Relaxed surfaces of Tl3LiCl6 (R-3)

Miller indices refer to the conventional cell with roughly a = 7.2 Å, c = 17.4 Å. A slab's termination, or an adsorbate's site, needn't be the most stable one. Unless it was free, the lattice is the bulk crystal's, which may come from another functional.

A (0001) slab (36 Cl, 6 Li and 18 Tl atoms), relaxed in r2SCAN+rVV10 with the first 38 atoms held:
60
Lattice="7.1986 0 0 0 12.4683 0 0 0 31.5551" pbc="T T F"
Tl 0 0 11.455
Cl 5.611 2.786 11.518
Cl 1.981 3.467 11.518
Tl 3.599 6.234 11.455
Cl 6.805 6.216 11.518
Cl 2.012 9.02 11.518
Cl 5.58 9.701 11.518
Cl 3.206 12.45 11.518
Li 0 4.156 12.918
Li 3.599 10.39 12.918
Cl 0.393 2.096 14.319
Cl 5.218 4.846 14.319
Cl 1.587 5.527 14.319
Cl 3.993 8.33 14.319
Cl 1.619 11.08 14.319
Cl 5.187 11.761 14.319
Tl 3.599 2.078 14.382
Tl 0 8.312 14.382
Tl 0 0 15.778
Tl 3.599 6.234 15.778
Cl 2.012 0.707 17.236
Cl 5.58 1.389 17.236
Cl 3.206 4.138 17.236
Tl 0 4.156 17.173
Cl 5.611 6.942 17.236
Cl 1.981 7.623 17.236
Tl 3.599 10.39 17.173
Cl 6.805 10.372 17.236
Li 3.599 2.078 18.637
Li 0 8.312 18.637
Cl 3.993 0.018 20.037
Cl 1.619 2.767 20.037
Cl 5.187 3.449 20.037
Cl 0.393 6.252 20.037
Cl 5.218 9.002 20.037
Cl 1.587 9.683 20.037
Tl 0 0 20.1
Tl 3.599 6.234 20.1
Li 7.021 0.058 7.916
Cl 4.858 0.488 8.363
Cl 0.429 10.429 8.475
Cl 1.338 1.534 8.632
Cl 3.954 4.122 8.618
Cl 5.288 7.431 8.581
Cl 1.807 7.041 8.68
Tl 7.157 4.423 9.008
Tl 3.573 9.998 9.002
Tl 0.01 8.288 9.946
Tl 3.577 2.078 9.985
Tl 7.189 4.18 21.609
Tl 3.622 10.39 21.57
Tl 0.041 8.045 22.547
Tl 3.626 2.471 22.553
Cl 5.392 5.427 22.875
Cl 3.244 8.346 22.938
Cl 5.861 10.935 22.923
Cl 1.911 5.037 22.974
Cl 6.77 2.039 23.08
Cl 2.341 11.98 23.192
Li 0.177 12.411 23.639

A (10-11) slab (36 Cl, 6 Li and 18 Tl atoms), relaxed in r2SCAN+rVV10 with the first 34 atoms held:
60
Lattice="7.0691 0 0 -0.2612 12.3912 0 0 0 31.9777" pbc="T T F"
Cl 1.408 1.29 11.601
Tl 6.901 4.082 11.606
Cl 4.812 7.485 11.601
Tl 3.235 10.278 11.606
Cl 5 1.077 11.933
Cl 1.335 7.273 11.933
Li 3.273 6.118 13.059
Li 6.677 12.314 13.059
Cl 5.212 4.964 14.186
Cl 1.547 11.16 14.186
Tl 3.311 1.959 14.513
Cl 1.735 4.752 14.517
Tl 6.715 8.155 14.513
Cl 5.139 10.947 14.517
Cl 6.86 1.721 14.826
Cl 3.195 7.916 14.826
Tl 6.808 4.027 15.989
Tl 3.143 10.223 15.989
Cl 3.352 0.138 17.152
Cl 6.756 6.334 17.152
Cl 4.812 3.303 17.461
Tl 3.235 6.096 17.465
Cl 1.146 9.499 17.461
Tl 6.639 12.292 17.465
Cl 1.335 3.091 17.792
Cl 4.739 9.286 17.792
Li 3.273 1.936 18.918
Li 6.677 8.132 18.918
Cl 5.212 0.782 20.045
Cl 1.547 6.978 20.045
Cl 1.735 0.57 20.376
Tl 6.715 3.973 20.372
Cl 5.139 6.765 20.376
Tl 3.05 10.168 20.372
Cl 2.373 3.183 7.994
Li 0.239 3.874 8.002
Cl 5.156 9.158 8.447
Cl 5.809 2.447 8.835
Cl 6.75 5.899 8.843
Cl 1.74 9.078 8.803
Tl -0.159 11.981 8.849
Cl 3.138 12.155 8.898
Tl 3.422 6.438 8.957
Tl 3.45 1.967 10.048
Tl 6.826 8.238 10.085
Cl 3.409 4.262 11.233
Cl 6.7 10.491 11.44
Cl 6.655 9.955 20.538
Cl 3.138 3.793 20.745
Tl 3.097 6.087 21.93
Tl 6.529 12.208 21.893
Tl 3.125 1.617 23.02
Cl 6.866 2.156 23.134
Cl 0.738 5.608 23.143
Cl 3.148 8.291 23.079
Tl 6.445 8.465 23.129
Cl 4.545 11.368 23.175
Cl 1.13 11.289 23.531
Li 6.308 4.181 23.976
Cl 4.174 4.872 23.984

A (10-14) slab (18 Cl, 3 Li and 9 Tl atoms), relaxed in r2SCAN+rVV10 with the first 14 atoms held:
30
Lattice="7.1986 0 0 0 10.0892 0 0 0 25.4445" pbc="T T F"
Cl 1.981 4.904 10.733
Cl 5.187 9.967 10.792
Cl 5.611 4.343 11.119
Cl 1.619 9.406 11.178
Cl 3.206 2.033 12.708
Tl 3.599 4.587 12.722
Tl 0 7.09 12.694
Cl 3.993 7.141 12.736
Li 3.599 9.632 12.722
Tl 0 2.084 12.75
Cl 1.587 4.831 14.325
Cl 5.58 9.857 14.267
Cl 5.218 4.27 14.711
Cl 2.012 9.296 14.653
Cl 5.44 9.888 7.325
Cl 2.105 9.567 7.618
Tl 0.035 9.679 9.021
Tl 3.602 1.812 9.121
Cl 0.358 2.228 9.244
Cl 6.874 7.033 9.202
Tl 3.687 7.55 9.442
Li 0.041 4.634 9.476
Tl 3.511 1.625 16.003
Li 7.158 4.54 15.968
Cl 0.324 2.141 16.243
Cl 6.841 6.947 16.2
Tl 3.596 7.362 16.324
Tl 7.164 9.584 16.424
Cl 5.093 9.696 17.827
Cl 1.759 9.376 18.119

A (01-12) slab (18 Cl, 3 Li and 9 Tl atoms), relaxed in r2SCAN+rVV10 with the first 10 atoms held:
30
Lattice="7.0691 0 0 0 7.1986 0 0 0 27.3244" pbc="T T F"
Cl 1.857 5.187 12.243
Cl 5.334 5.58 12.263
Tl 0.261 0 12.528
Li 3.796 3.599 12.528
Cl 2.258 1.619 12.794
Cl 5.734 2.012 12.814
Tl 0.354 3.599 15.03
Cl 3.874 3.993 15.018
Tl 3.834 0 15.07
Cl 0.313 6.805 15.081
Cl 1.545 2.271 6.882
Cl 5.067 1.316 7.175
Cl 5.571 4.968 7.371
Tl 3.645 3.437 7.537
Li 0.348 0.22 7.554
Cl 2.039 5.586 7.758
Cl 0.201 0.433 9.944
Tl 0.198 3.722 9.905
Tl 3.789 7.111 9.888
Cl 3.643 3.136 10.069
Cl 5.507 1.57 17.309
Cl 1.905 2.028 17.343
Tl 3.942 3.635 17.591
Cl 6.019 5.162 17.785
Cl 2.427 5.715 17.802
Li 0.453 0.022 17.859
Tl 4.389 0.063 19.84
Tl 0.575 3.313 19.853
Cl 3.954 3.29 20.134
Cl 0.295 0.374 20.182

A (0001) slab (48 Cl, 8 Li and 24 Tl atoms), relaxed in r2SCAN+rVV10 with the first 22 atoms held:
80
Lattice="7.1986 0 0 0 12.4683 0 0 0 37.2735" pbc="T T F"
Tl 0 0 15.778
Tl 3.599 6.234 15.778
Cl 2.012 0.707 17.236
Cl 5.58 1.389 17.236
Cl 3.206 4.138 17.236
Tl 0 4.156 17.173
Cl 5.611 6.942 17.236
Cl 1.981 7.623 17.236
Tl 3.599 10.39 17.173
Cl 6.805 10.372 17.236
Li 3.599 2.078 18.637
Li 0 8.312 18.637
Cl 3.993 0.018 20.037
Cl 1.619 2.767 20.037
Cl 5.187 3.449 20.037
Cl 0.393 6.252 20.037
Cl 5.218 9.002 20.037
Cl 1.587 9.683 20.037
Tl 0 0 20.1
Tl 3.599 6.234 20.1
Tl 0 4.156 21.496
Tl 3.599 10.39 21.496
Li 6.886 0.077 8.092
Cl 4.687 0.567 8.107
Cl 0.384 10.423 8.385
Cl 3.886 4.197 8.599
Cl 5.291 7.39 8.575
Cl 1.212 1.617 8.662
Cl 1.833 7.076 8.69
Tl 3.543 10.051 8.949
Tl 7.111 4.463 9.037
Tl 3.531 2.103 9.874
Tl 0.007 8.306 9.909
Tl 3.587 6.255 11.341
Cl 3.248 0.027 11.361
Cl 5.656 2.715 11.364
Cl 5.56 9.691 11.41
Cl 1.904 9.158 11.538
Cl 2.049 3.467 11.606
Cl 6.858 6.284 11.622
Tl 0.076 12.447 11.727
Li 7.172 4.14 12.843
Li 3.635 10.354 12.91
Cl 0.365 2.083 14.297
Tl 3.591 2.127 14.302
Cl 5.214 4.831 14.315
Tl 0.019 8.273 14.347
Cl 3.996 8.331 14.305
Cl 1.66 11.126 14.315
Cl 5.209 11.757 14.267
Cl 1.574 5.5 14.376
Tl 3.58 2.118 22.927
Cl 2.026 4.89 22.898
Cl 6.802 2.059 22.968
Cl 5.584 5.56 22.959
Tl 0.008 8.263 22.972
Cl 3.234 8.308 22.977
Cl 5.589 11.101 23.006
Cl 1.939 11.732 22.959
Li 7.163 0.036 24.363
Li 3.626 6.25 24.431
Tl 3.523 10.411 25.546
Cl 1.696 1.232 25.735
Cl 3.94 4.106 25.651
Cl 1.55 6.924 25.667
Cl 5.238 0.699 25.863
Tl 0.013 4.135 25.932
Cl 5.142 7.675 25.909
Cl 0.351 10.363 25.912
Tl 3.592 2.085 27.364
Tl 0.068 8.287 27.399
Tl 3.687 5.927 28.237
Tl 0.057 0.339 28.324
Cl 1.766 3.314 28.584
Cl 2.387 8.773 28.612
Cl 5.507 3.001 28.698
Cl 6.912 6.193 28.674
Cl 3.215 12.436 28.888
Cl 6.111 9.823 29.166
Li 3.912 10.313 29.182
